Relaxed structures from a DFT study of cyclo[CH(CH2CH3)CH2CH2CH2CH2CH2] adsorbed on Ru(10-15)

They can include metastable forms and reference structures, such as a clean host or a free molecule. Learned potentials proposed many of the starting structures, and made any amorphous part.

A slab (C8H16Ru80), relaxed in rev-vdW-DF2 with the first 40 atoms held:
104
Lattice="12.5651 0 0 -1.1695 10.7792 0 0 0 25" pbc="T T F"
Ru 6.883 0.747 6
Ru 6.591 3.442 6
Ru 6.299 6.136 6
Ru 6.006 8.831 6
Ru 0.308 0.034 6.134
Ru 0.016 2.728 6.134
Ru -0.276 5.423 6.134
Ru -0.569 8.118 6.134
Ru 4.544 1.856 6.803
Ru 4.252 4.551 6.803
Ru 3.96 7.246 6.803
Ru 3.667 9.941 6.803
Ru 10.535 1.143 6.937
Ru 10.242 3.838 6.937
Ru 9.95 6.533 6.937
Ru 9.657 9.227 6.937
Ru 2.498 0.271 7.607
Ru 2.205 2.966 7.607
Ru 1.913 5.661 7.607
Ru 1.621 8.355 7.607
Ru 8.196 2.252 7.741
Ru 7.903 4.947 7.741
Ru 7.611 7.642 7.741
Ru 7.318 10.337 7.741
Ru 0.159 1.381 8.411
Ru -0.134 4.075 8.411
Ru -0.426 6.77 8.411
Ru -0.718 9.465 8.411
Ru 6.149 0.667 8.544
Ru 5.857 3.362 8.544
Ru 5.564 6.057 8.544
Ru 5.272 8.752 8.544
Ru 10.385 2.49 9.214
Ru 10.092 5.185 9.214
Ru 9.8 7.88 9.214
Ru 9.508 10.574 9.214
Ru 3.81 1.777 9.348
Ru 3.518 4.471 9.348
Ru 3.225 7.166 9.348
Ru 2.933 9.861 9.348
Ru 8.345 0.902 10.01
Ru 8.052 3.604 10.011
Ru 7.762 6.296 10.005
Ru 7.471 8.991 10.006
Ru 1.768 0.192 10.114
Ru 1.475 2.886 10.113
Ru 1.183 5.579 10.115
Ru 0.892 8.275 10.113
Ru 6.004 2.016 10.796
Ru 5.709 4.71 10.795
Ru 5.416 7.405 10.793
Ru 5.125 10.102 10.794
Ru 11.973 1.306 10.943
Ru 11.68 3.987 10.944
Ru 11.385 6.691 10.936
Ru 11.092 9.381 10.935
Ru 3.929 0.427 11.647
Ru 3.634 3.119 11.648
Ru 3.341 5.814 11.648
Ru 3.048 8.512 11.648
Ru 9.63 2.407 11.71
Ru 9.338 5.106 11.727
Ru 9.042 7.797 11.744
Ru 8.752 10.492 11.738
Ru 1.58 1.53 12.328
Ru 1.283 4.231 12.329
Ru 0.998 6.92 12.322
Ru 0.704 9.623 12.322
Ru 7.555 0.812 12.47
Ru 7.263 3.525 12.471
Ru 6.964 6.217 12.467
Ru 6.673 8.905 12.469
Ru 11.903 2.651 13.126
Ru 11.594 5.368 13.085
Ru 11.306 8.047 13.085
Ru 11.018 10.718 13.081
Ru 5.316 1.938 13.245
Ru 5.018 4.647 13.23
Ru 4.736 7.333 13.228
Ru 4.441 10.017 13.228
H 10.308 2.463 14.315
H 8.206 3.741 14.677
H 8.361 1.123 15.025
H 10.355 4.789 15.201
H 6.229 2.174 15.269
C 10.669 2.641 15.388
H 11.781 2.712 15.446
H 10.619 0.504 15.772
C 8.489 3.837 15.755
C 10.01 3.941 15.837
H 5.762 4.524 15.905
C 8.639 1.338 16.081
H 8.028 4.775 16.099
C 10.163 1.428 16.169
C 6.408 2.48 16.339
C 7.926 2.628 16.512
H 4.501 3.492 16.617
C 5.576 3.721 16.642
H 8.269 0.483 16.672
H 6.058 1.625 16.942
H 10.326 4.179 16.87
H 10.484 1.519 17.224
H 8.123 2.788 17.595
H 5.814 4.13 17.638

A slab (C8H16Ru80), relaxed in rev-vdW-DF2 with the first 40 atoms held:
104
Lattice="12.5651 0 0 -1.1695 10.7792 0 0 0 25" pbc="T T F"
Ru 6.883 0.747 6
Ru 6.591 3.442 6
Ru 6.299 6.136 6
Ru 6.006 8.831 6
Ru 0.308 0.034 6.134
Ru 0.016 2.728 6.134
Ru -0.276 5.423 6.134
Ru -0.569 8.118 6.134
Ru 4.544 1.856 6.803
Ru 4.252 4.551 6.803
Ru 3.96 7.246 6.803
Ru 3.667 9.941 6.803
Ru 10.535 1.143 6.937
Ru 10.242 3.838 6.937
Ru 9.95 6.533 6.937
Ru 9.657 9.227 6.937
Ru 2.498 0.271 7.607
Ru 2.205 2.966 7.607
Ru 1.913 5.661 7.607
Ru 1.621 8.355 7.607
Ru 8.196 2.252 7.741
Ru 7.903 4.947 7.741
Ru 7.611 7.642 7.741
Ru 7.318 10.337 7.741
Ru 0.159 1.381 8.411
Ru -0.134 4.075 8.411
Ru -0.426 6.77 8.411
Ru -0.718 9.465 8.411
Ru 6.149 0.667 8.544
Ru 5.857 3.362 8.544
Ru 5.564 6.057 8.544
Ru 5.272 8.752 8.544
Ru 10.385 2.49 9.214
Ru 10.092 5.185 9.214
Ru 9.8 7.88 9.214
Ru 9.508 10.574 9.214
Ru 3.81 1.777 9.348
Ru 3.518 4.471 9.348
Ru 3.225 7.166 9.348
Ru 2.933 9.861 9.348
Ru 8.346 0.908 10.008
Ru 8.055 3.601 10.007
Ru 7.761 6.293 10.008
Ru 7.468 8.99 10.008
Ru 1.768 0.191 10.114
Ru 1.476 2.884 10.115
Ru 1.183 5.582 10.114
Ru 0.89 8.277 10.114
Ru 6.003 2.015 10.794
Ru 5.711 4.711 10.796
Ru 5.418 7.405 10.795
Ru 5.124 10.099 10.796
Ru 11.974 1.295 10.941
Ru 11.676 3.994 10.938
Ru 11.389 6.693 10.941
Ru 11.103 9.385 10.949
Ru 3.928 0.427 11.647
Ru 3.636 3.123 11.646
Ru 3.345 5.814 11.645
Ru 3.05 8.51 11.647
Ru 9.627 2.408 11.739
Ru 9.336 5.102 11.737
Ru 9.043 7.798 11.712
Ru 8.748 10.492 11.714
Ru 1.578 1.531 12.326
Ru 1.291 4.229 12.321
Ru 0.995 6.922 12.325
Ru 0.709 9.621 12.327
Ru 7.55 0.82 12.471
Ru 7.26 3.515 12.471
Ru 6.966 6.21 12.474
Ru 6.67 8.906 12.474
Ru 11.891 2.671 13.084
Ru 11.599 5.33 13.085
Ru 11.331 8.034 13.113
Ru 11.022 10.752 13.115
Ru 5.323 1.942 13.23
Ru 5.03 4.635 13.232
Ru 4.738 7.331 13.231
Ru 4.447 10.027 13.231
H 9.775 7.988 14.396
H 9.463 10.504 14.475
H 8.033 6.382 15.142
H 11.394 8.143 15.336
H 7.709 9.011 15.254
H 11.114 10.558 15.33
H 10.415 5.831 15.438
C 10.284 7.996 15.419
C 10.001 10.52 15.475
H 11.096 1.903 15.685
C 9.97 6.642 16.052
C 10.727 1.003 16.207
H 9.631 1.081 16.246
C 8.459 6.448 16.164
C 9.661 9.187 16.16
C 8.144 8.964 16.274
H 8.23 5.49 16.656
H 7.68 9.78 16.849
H 6.708 7.48 16.922
C 7.802 7.612 16.908
H 10.447 6.583 17.048
H 11.121 1.022 17.235
H 10.095 9.211 17.181
H 8.133 7.609 17.963

A slab (C8H16Ru80), relaxed in rev-vdW-DF2 with the first 40 atoms held:
104
Lattice="12.5651 0 0 -1.1695 10.7792 0 0 0 25" pbc="T T F"
Ru 6.883 0.747 6
Ru 6.591 3.442 6
Ru 6.299 6.136 6
Ru 6.006 8.831 6
Ru 0.308 0.034 6.134
Ru 0.016 2.728 6.134
Ru -0.276 5.423 6.134
Ru -0.569 8.118 6.134
Ru 4.544 1.856 6.803
Ru 4.252 4.551 6.803
Ru 3.96 7.246 6.803
Ru 3.667 9.941 6.803
Ru 10.535 1.143 6.937
Ru 10.242 3.838 6.937
Ru 9.95 6.533 6.937
Ru 9.657 9.227 6.937
Ru 2.498 0.271 7.607
Ru 2.205 2.966 7.607
Ru 1.913 5.661 7.607
Ru 1.621 8.355 7.607
Ru 8.196 2.252 7.741
Ru 7.903 4.947 7.741
Ru 7.611 7.642 7.741
Ru 7.318 10.337 7.741
Ru 0.159 1.381 8.411
Ru -0.134 4.075 8.411
Ru -0.426 6.77 8.411
Ru -0.718 9.465 8.411
Ru 6.149 0.667 8.544
Ru 5.857 3.362 8.544
Ru 5.564 6.057 8.544
Ru 5.272 8.752 8.544
Ru 10.385 2.49 9.214
Ru 10.092 5.185 9.214
Ru 9.8 7.88 9.214
Ru 9.508 10.574 9.214
Ru 3.81 1.777 9.348
Ru 3.518 4.471 9.348
Ru 3.225 7.166 9.348
Ru 2.933 9.861 9.348
Ru 8.348 0.906 10.008
Ru 8.057 3.6 10.009
Ru 7.761 6.297 10.011
Ru 7.468 8.99 10.01
Ru 1.766 0.189 10.115
Ru 1.476 2.884 10.111
Ru 1.184 5.58 10.113
Ru 0.89 8.277 10.112
Ru 6.002 2.016 10.793
Ru 5.709 4.711 10.794
Ru 5.415 7.404 10.802
Ru 5.123 10.1 10.796
Ru 11.97 1.302 10.938
Ru 11.674 3.993 10.938
Ru 11.383 6.686 10.935
Ru 11.094 9.383 10.942
Ru 3.924 0.426 11.649
Ru 3.633 3.123 11.649
Ru 3.344 5.816 11.642
Ru 3.053 8.51 11.637
Ru 9.628 2.405 11.745
Ru 9.334 5.105 11.742
Ru 9.039 7.8 11.739
Ru 8.751 10.491 11.738
Ru 1.584 1.541 12.318
Ru 1.292 4.227 12.321
Ru 0.993 6.913 12.312
Ru 0.713 9.616 12.318
Ru 7.55 0.822 12.469
Ru 7.257 3.517 12.47
Ru 6.961 6.209 12.473
Ru 6.672 8.907 12.471
Ru 11.89 2.667 13.082
Ru 11.604 5.337 13.079
Ru 11.302 8.024 13.089
Ru 11.017 10.752 13.089
Ru 5.322 1.945 13.23
Ru 5.033 4.622 13.23
Ru 4.447 10.044 13.231
Ru 4.735 7.335 13.259
H 3.062 7.211 14.697
H 1.178 8.982 14.745
H -0.868 10.578 15.055
H 11.374 8.016 15.205
H 3.37 9.704 15.435
C 3.466 7.553 15.685
H 4.575 7.594 15.666
H 2.562 0.434 15.761
C 1.365 9.046 15.848
H 0.862 6.939 16.063
C 2.877 8.914 16.052
C -0.644 10.584 16.164
C 11.62 8.096 16.308
C 0.866 10.417 16.318
H 3.196 6.755 16.394
H 0.193 0.791 16.524
C 0.56 7.91 16.489
H 10.053 9.571 16.612
H 11.058 7.267 16.767
C 11.13 9.45 16.807
H 3.136 9.158 17.099
H 1.127 10.548 17.387
H 0.784 7.869 17.574
H 11.265 9.494 17.904

A slab (C8H16Ru80), relaxed in rev-vdW-DF2 with the first 40 atoms held:
104
Lattice="12.5651 0 0 -1.1695 10.7792 0 0 0 25" pbc="T T F"
Ru 6.883 0.747 6
Ru 6.591 3.442 6
Ru 6.299 6.136 6
Ru 6.006 8.831 6
Ru 0.308 0.034 6.134
Ru 0.016 2.728 6.134
Ru -0.276 5.423 6.134
Ru -0.569 8.118 6.134
Ru 4.544 1.856 6.803
Ru 4.252 4.551 6.803
Ru 3.96 7.246 6.803
Ru 3.667 9.941 6.803
Ru 10.535 1.143 6.937
Ru 10.242 3.838 6.937
Ru 9.95 6.533 6.937
Ru 9.657 9.227 6.937
Ru 2.498 0.271 7.607
Ru 2.205 2.966 7.607
Ru 1.913 5.661 7.607
Ru 1.621 8.355 7.607
Ru 8.196 2.252 7.741
Ru 7.903 4.947 7.741
Ru 7.611 7.642 7.741
Ru 7.318 10.337 7.741
Ru 0.159 1.381 8.411
Ru -0.134 4.075 8.411
Ru -0.426 6.77 8.411
Ru -0.718 9.465 8.411
Ru 6.149 0.667 8.544
Ru 5.857 3.362 8.544
Ru 5.564 6.057 8.544
Ru 5.272 8.752 8.544
Ru 10.385 2.49 9.214
Ru 10.092 5.185 9.214
Ru 9.8 7.88 9.214
Ru 9.508 10.574 9.214
Ru 3.81 1.777 9.348
Ru 3.518 4.471 9.348
Ru 3.225 7.166 9.348
Ru 2.933 9.861 9.348
Ru 8.346 0.906 10.006
Ru 8.055 3.602 10.006
Ru 7.763 6.296 10.008
Ru 7.47 8.989 10.009
Ru 1.769 0.192 10.115
Ru 1.476 2.885 10.113
Ru 1.184 5.581 10.114
Ru 0.89 8.277 10.116
Ru 6.001 2.015 10.795
Ru 5.709 4.71 10.794
Ru 5.419 7.406 10.794
Ru 5.125 10.1 10.795
Ru 11.98 1.297 10.941
Ru 11.682 3.997 10.941
Ru 11.384 6.685 10.94
Ru 11.096 9.388 10.941
Ru 3.927 0.424 11.649
Ru 3.635 3.121 11.647
Ru 3.343 5.817 11.647
Ru 3.05 8.509 11.646
Ru 9.627 2.409 11.724
Ru 9.335 5.101 11.737
Ru 9.042 7.798 11.743
Ru 8.746 10.491 11.725
Ru 1.595 1.538 12.322
Ru 1.294 4.23 12.322
Ru 0.998 6.925 12.322
Ru 0.699 9.619 12.325
Ru 7.55 0.821 12.471
Ru 7.258 3.513 12.47
Ru 6.967 6.211 12.47
Ru 6.675 8.906 12.471
Ru 11.905 2.666 13.079
Ru 11.593 5.363 13.091
Ru 11.303 8.028 13.084
Ru 11.011 10.729 13.108
Ru 5.325 1.942 13.231
Ru 5.029 4.636 13.231
Ru 4.738 7.33 13.231
Ru 4.448 10.026 13.231
H 10.755 0.345 14.527
H 9.473 2.451 14.88
H 12.033 2.546 15.115
H 8.122 4.631 15.221
H 10.66 4.543 15.271
H 12.334 0.056 15.458
C 11.307 0.485 15.511
H 8.538 0.185 15.654
C 11.349 1.978 15.822
C 9.954 2.606 15.87
C 10.043 4.116 16.105
C 8.705 4.845 16.133
H 8.851 5.935 16.177
H 9.223 9.44 16.25
C 9.287 10.503 16.534
C 9.059 0.347 16.617
H 11.863 2.134 16.791
C 9.109 1.852 16.91
H 8.085 2.257 16.921
H 10.616 4.319 17.029
H 8.096 4.552 17.001
H 7.294 10.61 17.386
H 9.785 10.551 17.519
H 9.534 2.026 17.918

A slab (C8H16Ru80), relaxed in rev-vdW-DF2 with the first 40 atoms held:
104
Lattice="12.5651 0 0 -1.1695 10.7792 0 0 0 25" pbc="T T F"
Ru 6.883 0.747 6
Ru 6.591 3.442 6
Ru 6.299 6.136 6
Ru 6.006 8.831 6
Ru 0.308 0.034 6.134
Ru 0.016 2.728 6.134
Ru -0.276 5.423 6.134
Ru -0.569 8.118 6.134
Ru 4.544 1.856 6.803
Ru 4.252 4.551 6.803
Ru 3.96 7.246 6.803
Ru 3.667 9.941 6.803
Ru 10.535 1.143 6.937
Ru 10.242 3.838 6.937
Ru 9.95 6.533 6.937
Ru 9.657 9.227 6.937
Ru 2.498 0.271 7.607
Ru 2.205 2.966 7.607
Ru 1.913 5.661 7.607
Ru 1.621 8.355 7.607
Ru 8.196 2.252 7.741
Ru 7.903 4.947 7.741
Ru 7.611 7.642 7.741
Ru 7.318 10.337 7.741
Ru 0.159 1.381 8.411
Ru -0.134 4.075 8.411
Ru -0.426 6.77 8.411
Ru -0.718 9.465 8.411
Ru 6.149 0.667 8.544
Ru 5.857 3.362 8.544
Ru 5.564 6.057 8.544
Ru 5.272 8.752 8.544
Ru 10.385 2.49 9.214
Ru 10.092 5.185 9.214
Ru 9.8 7.88 9.214
Ru 9.508 10.574 9.214
Ru 3.81 1.777 9.348
Ru 3.518 4.471 9.348
Ru 3.225 7.166 9.348
Ru 2.933 9.861 9.348
Ru 8.345 0.909 10.008
Ru 8.055 3.6 10.007
Ru 7.761 6.296 10.006
Ru 7.468 8.987 10.009
Ru 1.767 0.191 10.113
Ru 1.476 2.885 10.114
Ru 1.183 5.581 10.113
Ru 0.891 8.277 10.114
Ru 6.003 2.014 10.798
Ru 5.708 4.71 10.795
Ru 5.418 7.406 10.797
Ru 5.123 10.101 10.798
Ru 11.973 1.292 10.944
Ru 11.675 3.995 10.936
Ru 11.384 6.686 10.936
Ru 11.095 9.391 10.944
Ru 3.925 0.425 11.647
Ru 3.635 3.123 11.644
Ru 3.34 5.815 11.646
Ru 3.05 8.51 11.644
Ru 9.633 2.409 11.727
Ru 9.335 5.104 11.742
Ru 9.045 7.795 11.734
Ru 8.755 10.493 11.707
Ru 1.577 1.539 12.326
Ru 1.29 4.224 12.321
Ru 0.996 6.928 12.322
Ru 0.702 9.612 12.326
Ru 7.549 0.822 12.48
Ru 7.257 3.52 12.473
Ru 6.965 6.21 12.469
Ru 6.671 8.901 12.477
Ru 11.891 2.675 13.084
Ru 11.599 5.349 13.085
Ru 11.309 8.022 13.083
Ru 11.034 10.74 13.127
Ru 5.314 1.941 13.231
Ru 5.024 4.637 13.231
Ru 4.731 7.327 13.231
Ru 4.437 10.026 13.232
H 9.434 10.582 14.266
H 8.533 0.957 14.748
H 8.419 3.577 14.82
H 7.579 9.093 14.821
C 9.823 10.646 15.346
H 10.654 2.004 15.382
H 10.935 10.749 15.393
H 9.857 8.478 15.488
C 8.786 0.983 15.842
C 10.311 1.103 15.93
C 8.467 3.543 15.926
C 7.851 9.213 15.895
C 9.37 9.338 15.991
H 9.5 3.801 16.208
H 6.962 2.031 16.256
H 7.808 4.338 16.303
H 6.045 10.344 16.286
H 7.503 8.294 16.394
C 8.042 2.175 16.452
C 7.133 10.441 16.455
H 10.622 1.236 16.985
H 9.696 9.319 17.047
H 8.159 2.143 17.552
H 7.277 10.486 17.552
